Relaxed point defects in La2SrAl2O7 (Cmcm)

Each is one defect in a periodic cell, named by the atoms that it adds and removes. Nearby atoms may have rearranged, and its site needn't be the most stable one. Unless it was free, the lattice is the bulk crystal's, which may come from another functional.

O in place of one Al atom (Al15La16O57Sr8, charge -2, atomic moments summing to 0.9 μB), loosely relaxed in r2SCAN:
96
Lattice="0 0 10.6807 2.668 -10.0503 5.3404 10.6722 0 5.3404" pbc="T T T"
O 1.323 -3.159 2.663
O 2.725 -5.006 3.998
O 2.601 -1.199 3.986
Al 2.609 -3.102 4.068
La 5.549 -1.356 4.09
O 3.977 -6.943 5.34
O 4.058 -3.096 5.281
O 1.323 -3.171 5.351
O 6.708 -3.168 5.407
O 5.381 -1.059 6.622
O 5.336 -8.889 6.652
La 2.638 -8.659 6.659
Al 5.325 -6.941 6.677
La 2.704 -5.026 6.681
O 5.296 -5.041 6.661
La 7.983 -5.013 6.693
Al 10.679 -3.176 6.662
Al 5.342 -3.13 6.684
Sr 2.696 -1.331 6.671
Sr 8.022 -1.345 6.718
O 10.667 -1.056 6.667
O 3.969 -6.965 7.976
O 6.683 -6.895 8.01
O 9.351 -6.94 8.003
O 1.31 -3.168 7.99
O 6.657 -3.159 8.014
O 3.991 -3.116 7.952
O 9.38 -3.15 8.003
O 2.653 -9.017 9.319
O 8.03 -8.991 9.348
Sr 5.365 -8.734 9.314
Sr 10.691 -8.693 9.334
Al 2.674 -6.965 9.318
O 2.67 -5.058 9.295
La 10.664 -5.084 9.347
O 8.079 -5.048 9.309
Al 2.634 -3.105 9.282
Al 8.046 -3.118 9.318
La 10.672 -1.384 9.336
O 8.084 -1.166 9.312
O 2.546 -1.136 9.295
Al 8.017 -6.939 9.355
La 5.34 -4.961 9.481
La 5.363 -1.486 9.536
O 1.265 -3.163 10.628
O 6.759 -3.194 10.589
O 3.908 -3.146 10.554
O 3.971 -7.012 10.657
O 6.708 -6.945 10.678
O 9.34 -6.949 10.677
O 12.035 -6.899 10.67
O 9.407 -3.137 10.652
O 5.593 -0.676 11.725
La 2.757 -4.993 11.918
Sr 2.546 -1.295 11.865
O 5.402 -8.925 12.005
O 10.708 -8.904 11.999
La 2.629 -8.686 12.01
La 8.022 -8.661 12.038
Al 5.334 -7.024 12.002
Al 10.655 -6.944 12.008
O 5.284 -5.199 11.991
O 10.675 -5.054 12.016
La 7.801 -4.874 12.014
Al 10.67 -3.164 12.011
Sr 7.929 -1.399 12.005
O 10.699 -1.074 12.003
O 4.425 -2.201 12.907
O 3.975 -7.018 13.336
O 9.345 -6.952 13.347
O 6.703 -6.914 13.347
O 12.025 -6.943 13.323
O 3.97 -3.389 13.372
O 9.377 -3.13 13.365
O 6.72 -3.192 13.516
O 7.989 -8.963 14.621
La 5.399 -5.04 14.629
La 10.657 -1.398 14.644
O 2.632 -9.011 14.702
Sr 5.35 -8.706 14.677
Sr 10.672 -8.745 14.695
Al 8.027 -6.95 14.671
Al 2.688 -6.913 14.668
O 8.087 -5.054 14.727
La 10.668 -5.084 14.656
Al 8.053 -3.14 14.733
O 8.031 -1.139 14.73
O 9.349 -6.967 16.023
O 6.688 -6.885 16.017
O 12.036 -6.911 16.004
O 9.366 -3.126 16.027
La 8.004 -8.58 17.339
O 10.643 -5.058 17.336
O 10.807 -8.89 17.374
Al 10.705 -6.952 17.351
O 12.044 -6.886 18.681

Sr in place of one O atom (Al16La16O55Sr9, charge +2), loosely relaxed in r2SCAN:
96
Lattice="0 0 10.6807 2.668 -10.0503 5.3404 10.6722 0 5.3404" pbc="T T T"
O 1.282 -3.157 2.656
O 2.644 -5.036 3.936
Al 2.584 -3.181 3.986
O 2.605 -1.214 4.033
La 5.017 -1.528 4.233
O 3.977 -6.859 5.332
O 1.293 -3.214 5.317
O 6.608 -3.138 5.306
O 3.942 -3.216 5.381
O 5.277 -8.856 6.606
La 7.989 -4.965 6.627
La 2.697 -8.67 6.71
Al 5.254 -6.899 6.672
La 2.637 -5.013 6.702
O 5.323 -5.042 6.708
Al 5.316 -3.185 6.715
Al 10.647 -3.166 6.657
Sr 2.596 -1.364 6.722
Sr 7.998 -1.34 6.66
O 5.278 -1.117 6.689
O 10.671 -1.072 6.651
O 9.308 -7.271 7.973
O 6.658 -6.955 7.958
O 3.956 -6.923 8.002
O 1.306 -3.151 8.023
O 6.646 -3.163 7.993
O 4.016 -3.148 8.047
O 9.34 -3.127 7.957
O 8.062 -5.081 9.199
O 2.674 -8.991 9.343
Sr 5.316 -8.714 9.347
Al 8.005 -6.995 9.3
La 5.33 -5.072 9.342
La 10.662 -5.067 9.323
Al 8.008 -3.157 9.252
La 5.323 -1.41 9.286
La 10.698 -1.405 9.286
O 8.017 -1.202 9.283
Al 2.653 -6.914 9.355
O 2.679 -5.01 9.355
Al 2.663 -3.111 9.358
O 2.641 -1.178 9.353
O 7.896 -9.048 9.509
Sr 10.921 -8.565 9.635
O 6.671 -3.199 10.644
O 9.39 -3.237 10.584
O 3.984 -6.898 10.686
O 6.682 -6.876 10.65
O 9.329 -6.911 10.674
O 12.068 -6.859 10.749
O 1.294 -3.188 10.678
O 4.036 -3.11 10.705
Sr 8.244 -1.527 11.703
O 10.701 -1.11 11.94
O 5.336 -8.91 11.975
La 2.668 -8.683 11.978
La 7.974 -8.68 12.007
Al 5.333 -6.967 11.997
La 8.023 -5.054 11.956
La 2.641 -5.032 12.003
Al 5.342 -3.187 12.028
Al 10.695 -3.178 12.006
Sr 2.627 -1.361 11.992
O 10.695 -8.875 12.055
Al 10.672 -6.931 12.07
O 10.656 -5.051 12.062
O 5.375 -5.03 12.085
O 3.98 -6.932 13.322
O 6.683 -6.95 13.287
O 9.3 -6.911 13.322
O 9.339 -3.105 13.304
O 6.619 -2.786 13.325
O 12.012 -6.912 13.378
O 3.997 -3.145 13.375
O 7.911 -4.958 14.541
O 7.949 -8.972 14.643
Sr 5.28 -8.727 14.62
Al 7.983 -6.852 14.586
Al 7.978 -3.038 14.63
O 2.702 -8.967 14.73
Sr 10.658 -8.724 14.663
Al 2.692 -6.909 14.676
La 5.298 -5.088 14.661
La 10.668 -5.048 14.683
La 10.671 -1.395 14.699
O 8.173 -1.08 14.767
O 6.617 -6.823 15.932
O 9.271 -6.883 15.983
O 12.018 -6.892 16.041
O 9.338 -3.195 15.976
La 7.708 -8.468 17.057
O 10.83 -8.981 17.199
Al 10.658 -7.019 17.352
O 10.599 -5.103 17.424
Sr 9.373 -10.035 18.633
O 12.012 -6.975 18.7

Sr in place of one O atom (Al16La16O55Sr9, charge +4), loosely relaxed in r2SCAN:
96
Lattice="0 0 10.6807 2.668 -10.0503 5.3404 10.6722 0 5.3404" pbc="T T T"
O 1.301 -3.136 2.667
O 2.738 -1.203 3.946
O 2.685 -5.018 3.986
Al 2.693 -3.113 3.976
La 5.337 -1.327 4.105
O 3.987 -6.925 5.343
O 1.321 -3.133 5.312
O 4.043 -3.147 5.325
O 6.644 -3.141 5.328
O 5.301 -8.913 6.674
La 2.656 -8.664 6.666
Al 5.322 -7.039 6.672
O 5.342 -5.053 6.671
La 2.601 -5.015 6.67
La 8.074 -4.973 6.671
Al 5.349 -3.069 6.671
Al 10.632 -3.057 6.671
Sr 2.664 -1.441 6.669
Sr 8.023 -1.343 6.668
O 5.364 -1.089 6.672
O 10.661 -1.069 6.673
O 3.986 -6.926 8.001
O 6.675 -6.933 8.004
O 9.311 -6.917 8.008
O 1.32 -3.133 8.032
O 4.043 -3.147 8.017
O 6.644 -3.141 8.014
O 9.347 -3.121 8.025
La 5.336 -5.059 9.029
La 5.336 -1.329 9.243
Sr 5.334 -8.774 9.287
Sr 10.67 -8.711 9.343
La 10.674 -5.049 9.343
O 2.688 -8.965 9.395
O 7.983 -8.939 9.432
Al 2.688 -6.927 9.366
Al 7.983 -6.911 9.373
O 2.687 -5.018 9.358
O 7.981 -5.011 9.356
Al 2.693 -3.113 9.368
Al 7.98 -3.098 9.36
La 10.675 -1.392 9.354
O 2.738 -1.204 9.392
O 7.945 -1.176 9.375
O 9.328 -6.888 10.698
O 12.038 -6.928 10.684
O 4.083 -3.2 10.744
O 6.586 -3.183 10.741
O 1.303 -3.137 10.678
O 9.364 -3.137 10.674
O 4.057 -6.873 10.754
O 6.616 -6.858 10.757
O 5.345 -9.161 12.017
O 10.65 -8.898 12.016
La 2.562 -8.713 12.008
La 8.122 -8.678 12.01
Al 5.334 -7.473 12.014
Al 10.714 -6.987 12.013
La 2.35 -4.989 12.014
Sr 5.345 -5.029 12.009
La 8.328 -4.979 12.013
O 10.709 -5.031 12.014
Al 10.709 -3.067 12.012
Al 5.33 -2.579 12.012
Sr 2.592 -1.317 12.009
Sr 8.057 -1.313 12.007
O 10.655 -1.093 12.015
O 5.33 -0.863 12.012
O 4.058 -6.871 13.273
O 6.618 -6.859 13.268
O 9.329 -6.89 13.329
O 12.04 -6.929 13.342
O 4.084 -3.201 13.28
O 6.586 -3.181 13.284
O 9.365 -3.136 13.35
O 2.688 -8.965 14.625
O 7.984 -8.938 14.596
O 7.945 -1.177 14.642
Sr 5.334 -8.776 14.743
Sr 10.671 -8.71 14.691
Al 2.687 -6.927 14.662
Al 7.984 -6.912 14.654
O 7.982 -5.011 14.667
La 10.676 -5.05 14.687
Al 7.981 -3.098 14.664
La 10.676 -1.395 14.681
La 5.336 -5.059 14.993
O 6.674 -6.934 16.019
O 9.311 -6.916 16.019
O 12.023 -6.898 16.035
O 9.346 -3.122 15.999
O 10.711 -8.885 17.356
La 8.014 -8.572 17.351
Al 10.646 -6.98 17.354
O 10.639 -5.03 17.355
O 12.023 -6.9 18.672

Sr in place of one O atom (Al16La16O55Sr9, charge +3, atomic moments summing to 0.3 μB), loosely relaxed in r2SCAN:
96
Lattice="0 0 10.6807 2.668 -10.0503 5.3404 10.6722 0 5.3404" pbc="T T T"
O 1.285 -3.16 2.657
O 2.661 -5.039 3.927
Al 2.589 -3.184 3.984
O 2.612 -1.218 4.032
La 4.999 -1.525 4.296
O 3.979 -6.873 5.336
O 1.295 -3.22 5.313
O 6.596 -3.129 5.291
O 3.937 -3.223 5.394
O 5.315 -8.868 6.606
La 7.996 -4.939 6.629
O 10.678 -1.076 6.648
La 2.69 -8.667 6.715
Al 5.253 -6.905 6.676
La 2.631 -5.014 6.707
O 5.322 -5.048 6.706
Al 5.314 -3.202 6.718
Al 10.646 -3.167 6.655
Sr 2.586 -1.366 6.733
Sr 8.008 -1.333 6.662
O 5.28 -1.123 6.708
O 6.668 -6.95 7.949
O 9.301 -7.279 7.969
O 3.962 -6.928 8.007
O 1.303 -3.167 8.028
O 6.648 -3.171 7.989
O 9.34 -3.122 7.955
O 4.023 -3.151 8.058
O 8.059 -5.078 9.207
La 5.334 -1.419 9.246
O 2.665 -8.994 9.342
Sr 5.31 -8.718 9.349
Al 8.005 -6.994 9.298
La 5.331 -5.092 9.332
La 10.667 -5.061 9.322
Al 8.009 -3.155 9.253
La 10.705 -1.402 9.278
O 7.996 -1.203 9.284
Al 2.654 -6.918 9.36
O 2.704 -5.006 9.378
Al 2.666 -3.108 9.365
O 2.635 -1.183 9.356
O 7.898 -9.068 9.5
Sr 10.915 -8.555 9.627
O 6.683 -6.886 10.645
O 9.396 -3.236 10.576
O 3.982 -6.906 10.692
O 9.325 -6.918 10.675
O 12.067 -6.853 10.743
O 1.298 -3.194 10.682
O 6.663 -3.176 10.655
O 4.059 -3.05 10.724
Sr 8.289 -1.515 11.686
La 8.045 -5.064 11.94
O 10.711 -1.113 11.939
O 5.339 -8.917 11.973
La 2.674 -8.685 11.98
La 7.97 -8.671 12.015
Al 5.333 -6.979 12
La 2.622 -5.049 12.007
Al 5.344 -3.258 12.029
Al 10.698 -3.182 12.005
Sr 2.592 -1.368 11.993
O 10.708 -8.868 12.052
Al 10.676 -6.93 12.07
O 5.384 -5.05 12.094
O 10.646 -5.052 12.057
O 6.687 -6.969 13.287
O 3.981 -6.942 13.324
O 9.3 -6.91 13.325
O 9.326 -3.099 13.294
O 6.584 -2.662 13.284
Sr 6.72 -0.021 13.306
O 12.018 -6.895 13.379
O 4.016 -3.113 13.369
O 7.877 -4.934 14.509
Sr 5.279 -8.739 14.617
Al 7.978 -6.825 14.578
Al 7.968 -3.022 14.616
O 2.695 -8.971 14.732
O 7.957 -9.001 14.671
Sr 10.657 -8.72 14.654
Al 2.693 -6.92 14.674
La 5.282 -5.104 14.679
La 10.672 -5.041 14.68
La 10.674 -1.393 14.694
O 8.171 -1.071 14.771
O 6.622 -6.819 15.932
O 9.253 -6.864 15.985
O 12.01 -6.893 16.041
O 9.333 -3.196 15.969
La 7.718 -8.439 17.051
O 10.803 -8.986 17.199
Al 10.652 -7.017 17.352
O 10.597 -5.102 17.427
O 12.01 -6.973 18.695

Sr in place of one O atom (Al16La16O55Sr9, charge +1, atomic moments summing to 0.5 μB), loosely relaxed in r2SCAN:
96
Lattice="0 0 10.6807 2.668 -10.0503 5.3404 10.6722 0 5.3404" pbc="T T T"
O 1.285 -3.162 2.656
O 2.649 -5.035 3.953
Al 2.59 -3.179 3.993
O 2.579 -1.217 4.043
La 5.022 -1.493 4.237
O 3.972 -6.849 5.326
O 1.295 -3.22 5.32
O 6.614 -3.144 5.309
O 3.945 -3.203 5.387
O 5.234 -8.852 6.587
La 7.993 -4.988 6.629
O 10.674 -1.074 6.646
La 2.692 -8.667 6.711
Al 5.249 -6.898 6.672
La 2.639 -5.012 6.703
O 5.321 -5.037 6.711
Al 5.321 -3.172 6.716
Al 10.646 -3.168 6.656
Sr 2.603 -1.356 6.724
Sr 8.003 -1.341 6.653
O 5.288 -1.113 6.71
O 9.291 -7.284 7.953
O 6.645 -6.965 7.966
O 3.949 -6.919 8.001
O 6.652 -3.166 7.996
O 1.309 -3.147 8.027
O 4.018 -3.148 8.048
O 9.345 -3.137 7.957
O 8.068 -5.093 9.186
O 2.674 -8.994 9.347
Sr 5.337 -8.73 9.337
Al 8.006 -7.017 9.303
La 5.335 -5.073 9.342
La 10.663 -5.069 9.323
O 2.68 -5.014 9.349
Al 8.017 -3.167 9.251
La 5.345 -1.4 9.316
La 10.697 -1.405 9.284
O 8.043 -1.214 9.268
Al 2.652 -6.921 9.355
Al 2.667 -3.109 9.359
O 2.635 -1.174 9.353
O 7.938 -9.006 9.611
Sr 10.884 -8.598 9.594
O 6.678 -3.216 10.638
O 9.392 -3.243 10.589
O 3.988 -6.897 10.679
O 9.345 -6.88 10.669
O 12.063 -6.874 10.743
O 6.683 -6.848 10.655
O 1.294 -3.196 10.679
O 4.031 -3.119 10.699
Sr 8.249 -1.508 11.703
O 10.711 -1.114 11.933
O 5.345 -8.897 11.982
O 10.69 -8.876 12.048
La 2.662 -8.683 11.985
La 7.977 -8.675 12.011
Al 5.335 -6.951 11.991
La 2.644 -5.027 12.006
La 8.02 -5.05 11.958
Al 5.336 -3.164 12.025
Al 10.698 -3.173 12.009
Sr 2.647 -1.355 12.004
Al 10.673 -6.932 12.062
O 5.357 -5.012 12.079
O 10.67 -5.047 12.065
Sr 6.64 -0.015 13.237
O 3.974 -6.925 13.317
O 6.672 -6.917 13.29
O 9.299 -6.906 13.316
O 9.341 -3.115 13.305
O 6.617 -2.806 13.324
O 12.006 -6.918 13.381
O 3.993 -3.15 13.381
O 7.919 -8.956 14.603
Sr 5.261 -8.722 14.605
Al 7.98 -6.859 14.586
O 7.924 -4.963 14.555
Al 7.977 -3.037 14.632
O 2.695 -8.969 14.728
Sr 10.646 -8.744 14.684
Al 2.684 -6.909 14.676
La 5.301 -5.069 14.663
La 10.665 -5.056 14.682
La 10.664 -1.394 14.69
O 8.175 -1.097 14.755
O 6.613 -6.822 15.935
O 9.281 -6.901 15.973
O 12.022 -6.875 16.042
O 9.343 -3.194 15.974
La 7.67 -8.547 17.022
O 10.934 -8.958 17.25
Al 10.657 -7.029 17.356
O 10.588 -5.105 17.417
O 12.004 -6.937 18.713

Sr in place of one O atom (Al16La16O55Sr9, charge -1, atomic moments summing to 0.5 μB), loosely relaxed in r2SCAN:
96
Lattice="0 0 10.6807 2.668 -10.0503 5.3404 10.6722 0 5.3404" pbc="T T T"
O 1.293 -3.196 2.671
O 2.666 -5.012 3.997
Al 2.657 -3.109 4
La 5.32 -1.317 3.987
O 2.544 -1.186 4.047
O 3.947 -6.895 5.341
O 1.301 -3.173 5.33
O 4.009 -3.157 5.308
O 6.658 -3.171 5.355
La 2.686 -8.668 6.634
La 2.644 -5.008 6.647
O 5.327 -5.039 6.643
Al 5.328 -3.156 6.627
Sr 2.624 -1.364 6.623
O 5.13 -8.851 6.724
Al 5.256 -6.907 6.672
La 7.991 -5.046 6.706
Al 10.649 -3.172 6.692
Sr 7.978 -1.351 6.682
O 5.291 -1.114 6.659
O 10.647 -1.086 6.693
O 9.29 -6.918 8.042
O 3.967 -6.845 8.016
O 1.294 -3.217 8.03
O 3.95 -3.199 7.965
O 6.622 -3.154 8.033
O 9.346 -3.204 8.047
O 6.598 -6.851 8.1
La 5.026 -1.464 9.128
O 2.695 -8.963 9.312
Sr 10.613 -8.763 9.311
Al 2.688 -6.906 9.349
La 10.66 -5.069 9.34
La 10.672 -1.405 9.336
O 2.552 -1.212 9.294
O 8.199 -1.11 9.262
Sr 5.281 -8.755 9.415
Al 7.986 -6.88 9.433
La 5.317 -5.055 9.364
O 2.65 -5.03 9.378
O 7.931 -4.974 9.446
Al 2.596 -3.17 9.353
Al 7.981 -3.039 9.381
O 7.967 -8.909 9.521
O 12.006 -6.928 10.649
O 3.982 -3.161 10.647
O 3.986 -6.919 10.702
O 6.674 -6.893 10.743
O 9.311 -6.872 10.708
O 1.283 -3.169 10.688
O 9.341 -3.13 10.72
O 6.628 -2.846 10.692
Sr 6.585 -0.032 10.835
O 10.677 -8.882 11.986
La 2.678 -8.677 12.038
La 7.988 -8.682 12.01
Al 5.338 -6.946 12.037
Al 10.671 -6.936 11.968
O 10.685 -5.052 11.973
La 2.654 -5.01 12.02
O 5.347 -4.999 11.957
Al 10.694 -3.179 12.023
Al 5.335 -3.127 12.005
Sr 2.67 -1.316 12.029
O 5.345 -8.898 12.051
La 8.012 -5.037 12.062
O 10.718 -1.125 12.087
Sr 8.229 -1.483 12.319
O 3.99 -6.89 13.346
O 9.344 -6.861 13.342
O 12.058 -6.889 13.289
O 4.019 -3.118 13.343
O 6.677 -6.829 13.368
O 6.684 -3.223 13.396
O 9.391 -3.243 13.434
O 7.965 -8.947 14.374
Sr 10.863 -8.614 14.465
O 2.677 -8.983 14.678
Sr 5.367 -8.745 14.725
Al 8.01 -7.019 14.724
Al 2.655 -6.921 14.673
La 5.34 -5.051 14.687
La 10.654 -5.089 14.71
O 8.056 -5.087 14.831
Al 8.013 -3.162 14.778
La 10.7 -1.408 14.75
O 8.104 -1.216 14.771
O 9.328 -7.212 16.042
O 12.028 -6.915 15.996
O 6.65 -6.973 16.063
O 9.349 -3.164 16.072
Al 10.663 -7.033 17.344
O 10.608 -5.104 17.307
O 11.007 -8.933 17.406
La 7.604 -8.69 17.744
O 12.03 -6.875 18.668

Sr in place of one La atom (Al16La15O56Sr9, charge -1), relaxed in r2SCAN:
96
Lattice="0 0 10.6807 2.668 -10.0503 5.3404 10.6722 0 5.3404" pbc="T T T"
O 1.318 -3.153 2.68
O 2.676 -5.013 4.01
Al 2.666 -3.099 4.005
La 5.332 -1.391 4.001
O 2.659 -1.155 3.996
O 4.001 -6.91 5.332
O 1.312 -3.129 5.327
O 4.021 -3.126 5.327
O 6.647 -3.123 5.33
O 5.434 -8.898 6.674
Sr 2.666 -8.691 6.674
Al 5.327 -6.97 6.673
La 2.665 -5.054 6.673
O 5.335 -5.032 6.673
La 8.007 -4.999 6.672
Al 5.331 -3.126 6.672
Al 10.669 -3.115 6.672
Sr 2.665 -1.345 6.672
Sr 8.017 -1.332 6.672
O 5.332 -1.064 6.67
O 10.677 -1.144 6.671
O 4.001 -6.91 8.015
O 6.698 -6.901 8
O 9.318 -6.92 8.003
O 1.311 -3.13 8.018
O 4.021 -3.125 8.018
O 6.647 -3.124 8.016
O 9.35 -3.144 8.021
O 8.005 -8.991 9.344
Sr 5.326 -8.708 9.334
Al 2.668 -6.94 9.333
Al 8.001 -6.918 9.344
La 5.326 -5.063 9.337
La 10.681 -5.053 9.346
O 2.677 -5.012 9.336
Al 2.666 -3.099 9.34
Al 8.004 -3.094 9.343
La 5.332 -1.389 9.342
La 10.671 -1.379 9.326
O 2.657 -1.154 9.347
O 8.004 -1.15 9.336
O 2.667 -8.99 9.412
Sr 10.685 -8.706 9.352
O 7.994 -5.007 9.35
O 3.982 -6.907 10.691
O 6.686 -6.926 10.686
O 9.308 -6.902 10.685
O 12.006 -6.905 10.671
O 1.318 -3.153 10.665
O 4.023 -3.128 10.669
O 6.649 -3.118 10.668
O 9.356 -3.125 10.67
O 5.321 -8.9 12.015
O 10.573 -8.894 12.014
La 2.666 -8.669 12.015
La 8.016 -8.663 12.014
Al 5.334 -6.96 12.014
Al 10.679 -6.967 12.013
La 2.662 -5.012 12.013
O 5.347 -5.034 12.012
La 8.008 -5.002 12.013
O 10.666 -5.032 12.012
Al 5.337 -3.126 12.012
Al 10.674 -3.121 12.012
Sr 2.66 -1.337 12.012
Sr 8.009 -1.334 12.012
O 5.339 -1.064 12.012
O 10.675 -1.072 12.012
O 3.983 -6.905 13.337
O 6.687 -6.925 13.341
O 9.307 -6.902 13.34
O 12.008 -6.904 13.354
O 4.023 -3.129 13.355
O 6.649 -3.119 13.357
O 9.356 -3.125 13.356
O 2.668 -8.99 14.618
O 8.004 -8.991 14.686
Sr 5.325 -8.708 14.694
Sr 10.684 -8.704 14.674
Al 2.668 -6.941 14.695
Al 8.002 -6.917 14.683
La 5.325 -5.062 14.69
La 10.68 -5.053 14.679
O 7.994 -5.007 14.677
Al 8.004 -3.093 14.682
La 10.671 -1.378 14.7
O 8.005 -1.15 14.686
O 6.697 -6.901 16.026
O 9.317 -6.92 16.025
O 12.027 -6.902 16.03
O 9.35 -3.144 16.005
O 10.681 -8.892 17.354
La 7.983 -8.664 17.354
Al 10.672 -6.955 17.354
O 10.66 -5.036 17.353
O 12.027 -6.901 18.677

La in place of one O atom (Al16La17O55Sr8, charge +1), loosely relaxed in r2SCAN:
96
Lattice="0 0 10.6807 2.668 -10.0503 5.3404 10.6722 0 5.3404" pbc="T T T"
O 1.264 -3.221 2.763
O 2.669 -5.018 4.069
Al 2.66 -3.15 4.094
La 5.326 -1.394 4.052
O 2.638 -1.215 4.103
O 4.011 -6.916 5.296
O 6.649 -3.142 5.29
O 1.326 -3.155 5.396
O 4.029 -3.175 5.357
Al 5.353 -7.039 6.64
O 5.436 -5.109 6.587
Al 5.362 -3.204 6.622
Sr 8.058 -1.358 6.617
O 5.385 -1.106 6.622
O 5.037 -8.967 6.704
La 2.648 -8.679 6.708
La 2.673 -5.016 6.705
La 8.029 -5.045 6.65
Al 10.641 -3.176 6.684
Sr 2.677 -1.35 6.692
O 10.607 -1.115 6.742
O 6.729 -3.22 7.94
O 6.699 -6.961 8.029
O 3.983 -6.873 7.978
O 4.075 -3.173 8.026
O 9.362 -3.238 8.017
O 9.414 -6.841 8.087
O 1.326 -3.167 8.067
La 5.679 -1.482 9.081
O 2.665 -9.007 9.335
Sr 5.368 -8.761 9.327
La 5.358 -5.118 9.295
Al 8.075 -3.194 9.348
O 8.116 -1.222 9.294
O 2.496 -1.077 9.253
Sr 10.752 -8.71 9.441
Al 2.697 -6.912 9.354
Al 8.021 -6.897 9.419
La 10.697 -5.06 9.4
O 8.002 -5.044 9.379
Al 2.698 -3.028 9.382
La 10.628 -1.409 9.401
O 8.09 -8.95 9.463
O 2.766 -4.954 9.459
O 4.012 -6.969 10.636
O 6.671 -3.154 10.634
O 6.698 -6.905 10.699
O 9.336 -6.889 10.737
O 12.04 -6.926 10.725
O 9.375 -3.166 10.693
O 1.336 -3.102 10.726
O 4.052 -2.717 10.708
La 4.087 -0.039 10.813
Al 5.325 -6.927 11.945
O 5.247 -5.009 11.878
O 5.326 -8.882 11.975
La 2.647 -8.68 11.97
La 8.019 -8.664 12.002
La 2.654 -5.021 12.02
La 8.024 -5.021 12.046
O 10.698 -5.045 12.038
Al 5.331 -3.18 11.974
Sr 8.034 -1.361 12.005
O 10.664 -1.1 12.04
O 10.68 -8.89 12.058
Al 10.677 -6.945 12.057
Al 10.69 -3.155 12.051
Sr 2.394 -1.487 12.36
O 3.935 -6.844 13.27
O 6.633 -6.831 13.332
O 6.638 -3.141 13.311
O 9.321 -6.865 13.364
O 12.042 -6.873 13.385
O 4.013 -3.171 13.372
O 9.35 -3.191 13.378
O 8.021 -8.972 14.362
Sr 5.1 -8.575 14.404
O 2.632 -8.963 14.637
Sr 10.668 -8.728 14.709
Al 7.993 -7.001 14.695
Al 2.649 -6.891 14.699
La 10.68 -5.06 14.697
La 5.326 -5.038 14.673
Al 7.996 -3.111 14.683
La 10.686 -1.392 14.683
O 8.01 -1.167 14.668
O 7.944 -5.067 14.773
O 9.365 -6.96 16.039
O 12.074 -6.914 16.037
O 9.355 -3.149 16.008
O 6.724 -7.293 16.052
O 10.691 -5.046 17.295
O 10.823 -8.866 17.426
Al 10.759 -6.903 17.354
La 8.394 -8.609 17.711
O 12.044 -6.846 18.698

La in place of one O atom (Al16La17O55Sr8, charge +3, atomic moments summing to 1.6 μB), loosely relaxed in r2SCAN:
96
Lattice="0 0 10.6807 2.668 -10.0503 5.3404 10.6722 0 5.3404" pbc="T T T"
O 1.283 -3.139 2.665
O 2.685 -5.018 3.977
Al 2.686 -3.106 3.972
O 2.703 -1.192 3.955
La 5.331 -1.335 4.087
O 3.98 -6.933 5.345
O 1.322 -3.138 5.308
O 4.035 -3.137 5.327
O 6.646 -3.129 5.33
O 5.299 -8.915 6.668
La 2.651 -8.663 6.666
Al 5.319 -7.036 6.667
La 2.605 -5.015 6.666
O 5.339 -5.047 6.667
La 8.065 -4.976 6.669
Al 5.345 -3.066 6.667
Al 10.618 -3.064 6.667
Sr 2.662 -1.445 6.667
Sr 8.021 -1.338 6.668
O 5.364 -1.082 6.663
O 10.655 -1.071 6.667
O 3.98 -6.932 7.991
O 6.675 -6.936 7.995
O 9.303 -6.918 8.006
O 1.322 -3.138 8.027
O 4.035 -3.138 8.008
O 6.647 -3.13 8.003
O 9.337 -3.121 8.021
La 5.334 -5.055 9.031
La 5.33 -1.338 9.24
Sr 5.332 -8.773 9.284
Sr 10.671 -8.711 9.336
La 10.67 -5.048 9.336
La 10.67 -1.39 9.346
O 2.672 -8.978 9.378
O 7.996 -8.953 9.415
Al 2.684 -6.933 9.36
Al 7.982 -6.919 9.367
O 2.687 -5.019 9.359
O 7.979 -5.011 9.355
Al 2.685 -3.106 9.363
Al 7.981 -3.09 9.355
O 2.701 -1.193 9.378
O 7.967 -1.165 9.363
O 4.034 -6.94 10.734
O 6.634 -6.919 10.736
O 9.339 -6.893 10.688
O 12.041 -6.927 10.677
O 1.284 -3.138 10.669
O 4.063 -3.134 10.723
O 6.598 -3.118 10.717
O 9.374 -3.137 10.667
O 5.351 -9.181 12.01
O 10.656 -8.895 12.008
La 2.561 -8.702 12.006
La 8.112 -8.674 12.01
Al 5.333 -7.488 12.009
Al 10.72 -6.981 12.009
La 2.336 -4.991 12.007
La 5.336 -5.026 12.01
La 8.325 -4.983 12.009
O 10.741 -5.033 12.008
Al 10.714 -3.074 12.008
Al 5.328 -2.565 12.008
Sr 2.587 -1.322 12.007
Sr 8.061 -1.315 12.007
O 10.66 -1.091 12.009
O 5.329 -0.845 12.004
O 4.033 -6.939 13.282
O 6.636 -6.92 13.278
O 9.341 -6.893 13.329
O 12.044 -6.928 13.338
O 4.064 -3.136 13.294
O 6.599 -3.118 13.297
O 9.375 -3.137 13.35
O 2.671 -8.977 14.637
O 7.996 -8.954 14.61
Al 7.983 -6.92 14.65
Sr 5.332 -8.773 14.732
Sr 10.672 -8.71 14.68
Al 2.683 -6.932 14.658
O 7.979 -5.011 14.661
La 10.671 -5.05 14.681
Al 7.981 -3.09 14.66
La 10.668 -1.39 14.675
O 7.967 -1.165 14.652
La 5.334 -5.057 14.984
O 6.675 -6.937 16.02
O 9.302 -6.918 16.012
O 12.005 -6.901 16.025
O 9.336 -3.121 15.996
O 10.698 -8.884 17.349
Al 10.632 -6.976 17.349
O 10.596 -5.031 17.348
La 8.007 -8.57 17.351
O 12.005 -6.9 18.672
